Relaxed crystal structures

WSiO5 (C2/c), relaxed in r2SCAN:
{"group": "C2/c", "cell": {"a": 7.431, "b": 7.417, "c": 7.341, "beta": 119.5}, "sites": [["W", "4a", 0, 0, 0], ["Si", "4e", 0, 0.3775, 0.25], ["O", "4e", 0, 0.9345, 0.25], ["O", "8f", -0.001, 0.2457, 0.072], ["O", "8f", 0.2054, 0.5005, 0.3517]]}

GeO(SeO4) (C2/c), relaxed in r2SCAN:
{"group": "C2/c", "cell": {"a": 6.597, "b": 8.412, "c": 6.623, "beta": 112.88}, "sites": [["Ge", "4a", 0, 0, 0], ["Se", "4e", 0, 0.3233, 0.25], ["O", "4e", 0, 0.9288, 0.25], ["O", "8f", 0.1096, 0.2123, 0.1136], ["O", "8f", 0.1886, 0.4364, 0.4293]]}

GeTeO5 (P21/c), relaxed in r2SCAN:
{"group": "P2_1/n", "cell": {"a": 12.229, "b": 4.702, "c": 5.222, "beta": 103.91}, "sites": [["Te", "4e", 0.1356, 0.2659, 0.2888], ["Ge", "4e", 0.86, 0.2657, 0.213], ["O", "4e", -0.0038, 0.0897, 0.2485], ["O", "4e", 0.1024, 0.42, 0.9541], ["O", "4e", 0.897, 0.4077, 0.5403], ["O", "4e", 0.2997, 0.4218, 0.3776], ["O", "4e", 0.7035, 0.4161, 0.1252]]}

TaPO5 (P-4m2), relaxed in r2SCAN:
{"group": "P-4m2", "cell": {"a": 7.696, "c": 6.627}, "sites": [["Ta", "4i", 0.2535, 0.2535, 0.5], ["P", "4h", 0.1976, 0.1976, 0], ["O", "4j", 0.2184, 0, 0.0559], ["O", "8l", 0.2408, 0.2937, 0.1875], ["O", "4j", 0.2495, 0, 0.5057], ["O", "4k", 0.2507, 0.5, 0.5455]]}

TaIO5 (Pm), relaxed in r2SCAN:
{"group": "Pm", "cell": {"a": 3.877, "b": 6.729, "c": 4.044, "beta": 90.27}, "sites": [["Ta", "1a", 0, 0, 0], ["O", "1a", 0.5035, 0, -0.0558], ["O", "1a", 0.0058, 0, 0.4464], ["O", "2c", -0.0114, 0.3047, -0.0601], ["I", "1b", 0.3176, 0.5, 0.9081], ["O", "1b", 0.3591, 0.5, 0.4661]]}

SiO(SO4) (C2/c), relaxed in r2SCAN:
{"group": "C2/c", "cell": {"a": 6.37, "b": 7.73, "c": 6.26, "beta": 113.6}, "sites": [["Si", "4a", 0, 0, 0], ["S", "4e", 0, 0.3326, 0.25], ["O", "4e", 0, 0.9387, 0.25], ["O", "8f", 0.0842, 0.2235, 0.1066], ["O", "8f", 0.1857, 0.4442, 0.4033]]}

SiO(SO4) (P212121), relaxed in r2SCAN:
{"group": "P2_12_12_1", "cell": {"a": 8.08, "b": 8.297, "c": 4.476}, "sites": [["Si", "4a", 0.3407, 0.0886, 0.13], ["S", "4a", 0.0315, 0.2183, 0.3867], ["O", "4a", 0.309, 0.9616, 0.4031], ["O", "4a", 0.5118, 0.1798, 0.3452], ["O", "4a", 0.4102, 0.2459, 0.847], ["O", "4a", 0.2048, 0.2488, 0.2902], ["O", "4a", 0.4971, 0.9546, 0.9605]]}
